Relaxed structures: Fm-3m Ag(111) on P63/mmc Na3P(0001)

3 cells of Ag(111) on 1 of Na3P(0001), with [11-2] along [11-20]; the film is strained by −2.0% and −2.0% in the plane and +1.8% along its normal. The learned potential PET-MAD placed the film on the substrate, for up to three pairs of terminations. DFT then relaxed up to 6 Å on each side of the interface, with the rest of the substrate held and the rest of the film rigid, and the same atoms of each slab alone.

The interface (15 Ag, 18 Na and 6 P atoms), relaxed in r2SCAN+rVV10:
39
Lattice="4.8991 0 0 -2.4495 4.2427 0 0 0 50.4" pbc="T T F"
Na 2.451 1.418 6.956
Na 0.001 0 8.441
P -0.002 2.829 8.374
Na 2.443 1.411 9.888
Na -0.012 2.828 11.277
Na 0 0 12.751
P 2.45 1.414 12.751
Na 0 2.829 14.222
Na 2.45 1.414 15.647
Na 0 0 17.118
P 0 2.829 17.118
Na 2.45 1.414 18.589
Na 0 2.829 20.014
Na 0 0 21.485
P 2.45 1.414 21.485
Na 0 2.829 22.956
Na 2.45 1.414 24.382
Na 0 0 25.853
P 0 2.829 25.853
Na 2.45 1.413 27.35
Na -0.001 2.828 28.689
P 2.452 1.41 30.24
Na -2.446 4.239 30.633
Na 0.003 2.826 31.433
Ag 2.439 1.408 32.983
Ag 2.436 4.231 33.86
Ag -0.02 2.817 34.081
Ag 1.616 0.026 36.27
Ag 4.045 1.389 36.273
Ag 1.656 2.813 36.268
Ag 3.271 0.025 38.643
Ag 0.822 1.439 38.643
Ag -1.628 2.853 38.643
Ag 0.007 0.021 41.032
Ag 2.456 1.435 41.032
Ag 0.007 2.849 41.032
Ag 1.64 0.024 43.435
Ag -0.81 1.438 43.435
Ag 1.639 2.852 43.435

The slab of P63/mmc Na3P(0001) alone (18 Na and 6 P atoms), relaxed in r2SCAN+rVV10:
24
Lattice="4.8991 0 0 -2.4495 4.2427 0 0 0 38.4" pbc="T T F"
Na 2.451 1.418 6.859
Na 0.001 0 8.344
P -0.002 2.829 8.277
Na 2.443 1.411 9.791
Na -0.012 2.828 11.18
Na 0 0 12.654
P 2.45 1.414 12.654
Na 0 2.829 14.125
Na 2.45 1.414 15.55
Na 0 0 17.021
P 0 2.829 17.021
Na 2.45 1.414 18.492
Na 0 2.829 19.918
Na 0 0 21.389
P 2.45 1.414 21.389
Na 0 2.829 22.86
Na 2.45 1.414 24.285
Na 0 0 25.756
P 0 2.829 25.756
Na 2.451 1.412 27.249
Na 0.001 2.826 28.634
Na -2.447 4.239 30.099
P 2.452 1.411 30.161
Na 0.002 2.825 31.547

The strained slab of Fm-3m Ag(111) alone (15 Ag atoms), relaxed in r2SCAN+rVV10:
15
Lattice="4.8991 0 0 -2.4495 4.2427 0 0 0 23.04" pbc="T T F"
Ag 2.429 1.412 6.726
Ag -0.02 2.826 6.725
Ag 2.429 4.24 6.728
Ag 4.068 1.411 9.137
Ag 1.617 2.825 9.136
Ag -0.832 4.238 9.136
Ag 0.804 1.409 11.522
Ag 3.254 2.823 11.522
Ag 0.804 4.237 11.522
Ag 2.439 1.405 13.912
Ag -0.011 2.819 13.912
Ag 2.438 4.233 13.912
Ag 4.071 1.407 16.315
Ag 1.622 2.821 16.315
Ag -0.828 4.236 16.315
